Relaxed surfaces of NbGa2 (I41/amd)

Miller indices refer to the conventional cell with roughly a = 3.9 Å, c = 25.2 Å. A slab's termination, or an adsorbate's site, needn't be the most stable one. Unless it was free, the lattice is the bulk crystal's, which may come from another functional.

A (116) slab (32 Ga and 16 Nb atoms), relaxed in r2SCAN:
48
Lattice="5.4601 0 0 0 15.3245 0 0 0 22.0152" pbc="T T F"
Ga 4.824 2.468 7.308
Ga 3.481 5.034 7.258
Ga 0.738 5.084 7.298
Ga 0.636 10.13 7.308
Ga 1.979 12.696 7.258
Ga 4.722 12.746 7.298
Ga 3.351 0.131 7.439
Ga 2.109 7.793 7.439
Nb 4.851 7.502 7.741
Nb 0.609 15.164 7.741
Nb 2.052 2.693 7.801
Nb 3.409 10.356 7.801
Ga 2.104 0.832 9.816
Ga 3.493 3.555 9.8
Nb 2.142 5.913 9.754
Ga 3.356 8.494 9.816
Ga 1.967 11.218 9.8
Nb 3.318 13.575 9.754
Nb 4.813 1.143 9.946
Ga 0.717 3.564 9.853
Nb 0.647 8.806 9.946
Ga 4.743 11.227 9.853
Ga 4.837 6.118 9.966
Ga 0.624 13.781 9.966
Ga 0.624 7.022 12.049
Ga 4.837 14.684 12.049
Nb 4.813 4.334 12.07
Nb 0.647 11.997 12.07
Ga 0.717 1.913 12.162
Ga 3.493 1.922 12.215
Ga 2.104 4.646 12.199
Ga 1.967 9.585 12.215
Ga 4.743 9.576 12.162
Ga 3.356 12.308 12.199
Nb 3.318 7.227 12.262
Nb 2.142 14.89 12.262
Nb 2.052 2.785 14.215
Nb 3.409 10.447 14.215
Nb 0.609 5.639 14.274
Nb 4.851 13.301 14.274
Ga 3.351 5.347 14.576
Ga 2.109 13.009 14.576
Ga 0.738 0.394 14.717
Ga 4.824 3.01 14.708
Ga 4.722 8.056 14.717
Ga 0.636 10.672 14.708
Ga 3.481 0.444 14.757
Ga 1.979 8.106 14.757

A (116) slab with H added as an adsorbate (64 Ga, 1 H and 32 Nb atoms), relaxed in r2SCAN with the first 48 atoms held:
97
Lattice="10.9202 0 0 0 15.3245 0 0 0 22.0152" pbc="T T F"
Ga 3.481 5.034 6.008
Ga 8.941 5.034 6.008
Ga 0.738 5.084 6.048
Ga 6.199 5.084 6.048
Ga 1.979 12.696 6.008
Ga 4.722 12.746 6.048
Ga 7.439 12.696 6.008
Ga 10.182 12.746 6.048
Ga 4.824 2.468 6.058
Ga 10.284 2.468 6.058
Ga 0.636 10.13 6.058
Ga 6.096 10.13 6.058
Ga 3.351 0.131 6.189
Ga 8.811 0.131 6.189
Ga 2.109 7.793 6.189
Ga 7.569 7.793 6.189
Nb 4.851 7.502 6.491
Nb 10.311 7.502 6.491
Nb 0.609 15.164 6.491
Nb 6.069 15.164 6.491
Nb 2.052 2.693 6.551
Nb 7.512 2.693 6.551
Nb 3.409 10.356 6.551
Nb 8.869 10.356 6.551
Ga 3.493 3.555 8.55
Ga 8.953 3.555 8.55
Nb 2.142 5.913 8.504
Nb 7.602 5.913 8.504
Ga 1.967 11.218 8.55
Ga 7.427 11.218 8.55
Nb 3.318 13.575 8.504
Nb 8.778 13.575 8.504
Ga 2.104 0.832 8.566
Ga 7.564 0.832 8.566
Ga 0.717 3.564 8.603
Ga 6.177 3.564 8.603
Ga 3.356 8.494 8.566
Ga 8.816 8.494 8.566
Ga 4.743 11.227 8.603
Ga 10.203 11.227 8.603
Nb 4.813 1.143 8.696
Nb 10.273 1.143 8.696
Ga 4.837 6.118 8.716
Ga 10.297 6.118 8.716
Nb 0.647 8.806 8.696
Nb 6.107 8.806 8.696
Ga 0.624 13.781 8.716
Ga 6.084 13.781 8.716
Nb 4.815 4.335 10.817
Nb 10.277 4.339 10.818
Ga 0.627 7.025 10.797
Ga 6.086 7.022 10.798
Nb 0.648 11.997 10.811
Nb 6.1 11.996 10.815
Ga 4.827 14.674 10.806
Ga 10.284 14.679 10.794
Ga 0.716 1.921 10.91
Ga 6.174 1.916 10.913
Ga 4.739 9.573 10.905
Ga 10.209 9.579 10.912
Ga 3.355 12.313 10.93
Ga 8.811 12.316 10.948
Ga 3.493 1.928 10.972
Ga 8.951 1.926 10.972
Ga 2.108 4.658 10.953
Ga 7.567 4.652 10.954
Nb 3.319 7.238 11.025
Nb 8.784 7.233 11.017
Ga 1.967 9.591 10.981
Ga 7.435 9.59 10.953
Nb 2.131 14.903 11.039
Nb 7.587 14.895 11.019
Nb 2.045 2.786 12.971
Nb 7.502 2.784 12.971
Nb 6.071 5.649 13.028
Nb 0.614 5.653 13.027
Nb 8.877 10.449 12.958
Nb 3.453 10.477 12.97
Nb 4.815 13.279 13.05
Nb 10.282 13.327 13.039
Ga 1.984 13.108 13.237
Ga 3.35 5.357 13.325
Ga 8.812 5.354 13.328
Ga 7.555 13.013 13.328
Ga 6.148 10.647 13.414
Ga 0.702 0.442 13.483
Ga 6.179 0.399 13.477
Ga 3.472 0.469 13.542
Ga 8.915 0.453 13.525
Ga 4.818 3.025 13.46
Ga 10.275 3.03 13.461
Ga 1.996 8.136 13.531
Ga 4.729 8.064 13.487
Ga 7.456 8.093 13.505
Ga 10.2 8.07 13.459
Ga 0.632 10.699 13.48
H 3.562 12.16 14.053

A (116) slab with H added as an adsorbate (64 Ga, 1 H and 32 Nb atoms), relaxed in r2SCAN with the first 48 atoms held:
97
Lattice="10.9202 0 0 0 15.3245 0 0 0 22.0152" pbc="T T F"
Ga 3.481 5.034 6.008
Ga 8.941 5.034 6.008
Ga 0.738 5.084 6.048
Ga 6.199 5.084 6.048
Ga 1.979 12.696 6.008
Ga 4.722 12.746 6.048
Ga 7.439 12.696 6.008
Ga 10.182 12.746 6.048
Ga 4.824 2.468 6.058
Ga 10.284 2.468 6.058
Ga 0.636 10.13 6.058
Ga 6.096 10.13 6.058
Ga 3.351 0.131 6.189
Ga 8.811 0.131 6.189
Ga 2.109 7.793 6.189
Ga 7.569 7.793 6.189
Nb 4.851 7.502 6.491
Nb 10.311 7.502 6.491
Nb 0.609 15.164 6.491
Nb 6.069 15.164 6.491
Nb 2.052 2.693 6.551
Nb 7.512 2.693 6.551
Nb 3.409 10.356 6.551
Nb 8.869 10.356 6.551
Ga 3.493 3.555 8.55
Ga 8.953 3.555 8.55
Nb 2.142 5.913 8.504
Nb 7.602 5.913 8.504
Ga 1.967 11.218 8.55
Ga 7.427 11.218 8.55
Nb 3.318 13.575 8.504
Nb 8.778 13.575 8.504
Ga 2.104 0.832 8.566
Ga 7.564 0.832 8.566
Ga 0.717 3.564 8.603
Ga 6.177 3.564 8.603
Ga 3.356 8.494 8.566
Ga 8.816 8.494 8.566
Ga 4.743 11.227 8.603
Ga 10.203 11.227 8.603
Nb 4.813 1.143 8.696
Nb 10.273 1.143 8.696
Ga 4.837 6.118 8.716
Ga 10.297 6.118 8.716
Nb 0.647 8.806 8.696
Nb 6.107 8.806 8.696
Ga 0.624 13.781 8.716
Ga 6.084 13.781 8.716
Nb 4.81 4.339 10.817
Nb 10.271 4.339 10.813
Ga 0.625 7.024 10.797
Ga 6.086 7.022 10.796
Nb 0.665 11.995 10.834
Nb 6.106 12.001 10.817
Ga 4.821 14.688 10.8
Ga 10.272 14.661 10.792
Ga 0.727 1.922 10.891
Ga 6.172 1.928 10.908
Ga 2.103 4.656 10.946
Ga 7.565 4.654 10.95
Ga 4.74 9.575 10.912
Ga 10.202 9.587 10.906
Ga 3.37 12.301 10.924
Ga 8.823 12.318 10.945
Ga 3.49 1.923 10.974
Ga 8.957 1.927 10.977
Nb 3.322 7.227 11.005
Nb 8.78 7.235 11.014
Ga 1.971 9.576 10.958
Ga 7.423 9.588 10.962
Nb 7.579 14.912 11.011
Nb 2.119 14.888 11.089
Nb 2.038 2.814 12.963
Nb 7.496 2.796 12.968
Nb 0.605 5.648 13.025
Nb 6.066 5.646 13.026
Nb 3.4 10.44 12.96
Nb 8.862 10.452 12.954
Nb 4.838 13.319 13.03
Nb 10.339 13.368 13.083
Ga 3.344 5.37 13.328
Ga 8.802 5.363 13.326
Ga 2.15 12.95 13.278
Ga 7.57 13.024 13.297
Ga 0.669 0.513 13.405
Ga 0.62 10.61 13.436
Ga 6.172 0.422 13.456
Ga 3.458 0.471 13.524
Ga 8.898 0.459 13.54
Ga 4.812 3.027 13.458
Ga 10.264 3.049 13.461
Ga 1.983 8.085 13.518
Ga 4.72 8.06 13.466
Ga 7.429 8.108 13.503
Ga 10.174 8.053 13.454
Ga 6.09 10.68 13.456
H 0.77 13.35 14.392
